Relaxed structures: Zn0.0625Cd0.9375Se/Zn0.5Mg0.5Te on MgSe0.6875Te0.3125(001)

Each layer is strained to the substrate's lattice, and an alloy is one quasirandom cell.

Bulk Zn0.5Mg0.5Te, strained in its (001) plane (8 Mg, 16 Te and 8 Zn atoms), relaxed in r2SCAN+rVV10:
32
Lattice="8.6211 0 0 0 8.6211 0 0 0 12.959" pbc="T T T"
Zn 0.055 0.032 0.854
Mg 4.307 0.055 0.857
Mg 0.008 4.301 0.87
Mg 4.254 4.307 0.862
Te 6.569 0.065 2.434
Te 6.447 4.23 2.533
Te 2.096 8.615 2.526
Te 2.134 4.32 2.63
Zn 2.13 2.118 4.088
Zn 6.521 2.108 4.086
Zn 2.11 6.504 4.124
Mg 6.494 6.491 4.103
Te 4.323 2.068 5.559
Te 0.015 2.15 5.672
Te 4.23 6.527 5.673
Te 0.07 6.465 5.774
Zn 4.284 0.029 7.212
Mg 4.262 4.255 7.237
Zn 0.031 0.031 7.251
Zn 0.033 4.275 7.253
Te 6.46 0.005 8.714
Te 2.164 0.074 8.805
Te 6.532 4.309 8.802
Te 2.074 4.221 8.914
Zn 2.112 2.105 10.488
Mg 6.494 2.127 10.474
Mg 2.129 6.495 10.48
Mg 6.495 6.497 10.473
Te 4.231 2.175 12.055
Te 4.316 6.486 12.149
Te 0.071 2.086 12.158
Te 0.003 6.547 12.235

A superlattice of the two layers (22 Cd, 12 Mg, 24 Se, 24 Te and 14 Zn atoms), relaxed in r2SCAN:
96
Lattice="8.6211 0 0 0 8.6211 0 0 0 37.6198" pbc="T T T"
Zn 0.019 0.028 0.733
Cd 4.308 0.022 0.734
Cd 0.01 4.295 0.714
Cd 4.301 4.287 0.693
Se 6.588 0.011 2.139
Se 2.047 0.022 2.164
Se 6.458 4.309 2.234
Se 2.164 4.299 2.257
Cd 6.486 2.134 3.744
Cd 2.142 6.495 3.734
Cd 6.487 6.496 3.73
Cd 2.141 2.134 3.771
Se 4.321 2.151 5.283
Se 8.616 2.16 5.314
Se 0.002 6.468 5.295
Se 4.316 6.477 5.264
Cd 0.002 4.319 6.843
Cd 4.315 4.319 6.829
Cd 0.002 8.619 6.833
Cd 4.315 8.619 6.823
Se 2.16 0.002 8.362
Se 6.467 0.002 8.363
Se 2.154 4.315 8.39
Se 6.474 4.315 8.392
Cd 2.133 2.143 9.919
Cd 6.494 2.143 9.918
Cd 2.132 6.484 9.92
Cd 6.494 6.484 9.919
Se 4.314 2.168 11.421
Se 4.314 6.459 11.419
Se 0.002 2.048 11.509
Se 0.001 6.58 11.506
Cd 4.316 0.001 12.936
Zn 8.619 0.002 12.914
Cd -0.001 4.316 12.918
Cd 4.318 4.315 12.964
Se 6.588 -0.001 14.337
Se 2.037 8.614 14.321
Se 2.14 4.323 14.469
Se 6.488 4.317 14.485
Cd 2.112 2.107 15.916
Cd 6.518 2.108 15.949
Cd 2.111 6.519 15.952
Cd 6.517 6.52 15.963
Se 4.299 2.143 17.424
Se 0.022 2.078 17.549
Se 4.309 6.486 17.455
Se 0.008 6.554 17.579
Mg 4.297 0.018 18.849
Mg 4.29 4.303 18.834
Zn 0.024 0.023 18.944
Mg 0.015 4.304 18.88
Te 6.522 0.046 20.477
Te 6.453 4.236 20.539
Te 2.107 8.614 20.546
Te 2.163 4.313 20.605
Zn 2.145 2.132 22.098
Zn 6.51 2.117 22.1
Zn 2.119 6.481 22.116
Mg 6.481 6.47 22.126
Te 4.322 2.083 23.593
Te 0.017 2.153 23.672
Te 4.223 6.528 23.695
Te 0.072 6.461 23.768
Zn 0.029 0.028 25.246
Zn 4.279 0.031 25.24
Zn 0.034 4.278 25.254
Mg 4.274 4.272 25.267
Te 6.463 0 26.731
Te 2.153 0.061 26.824
Te 6.541 4.312 26.823
Te 2.072 4.229 26.924
Zn 2.103 2.106 28.487
Mg 6.486 2.125 28.483
Mg 2.125 6.487 28.51
Mg 6.5 6.496 28.493
Te 4.223 2.169 30.059
Te 0.062 2.075 30.161
Te 4.315 6.451 30.166
Te 0 6.54 30.26
Zn 0.033 0.032 31.837
Mg 4.278 0.037 31.793
Mg 0.023 4.278 31.83
Mg 4.257 4.275 31.85
Te 6.526 0.069 33.387
Te 2.094 0.005 33.494
Te 6.468 4.217 33.494
Te 2.12 4.316 33.612
Mg 6.5 6.488 35.04
Zn 2.116 2.12 35.085
Zn 6.513 2.102 35.061
Zn 2.099 6.513 35.092
Te 4.321 2.134 36.529
Te 4.246 6.481 36.595
Te 8.618 2.056 36.66
Te 0.045 6.58 36.731
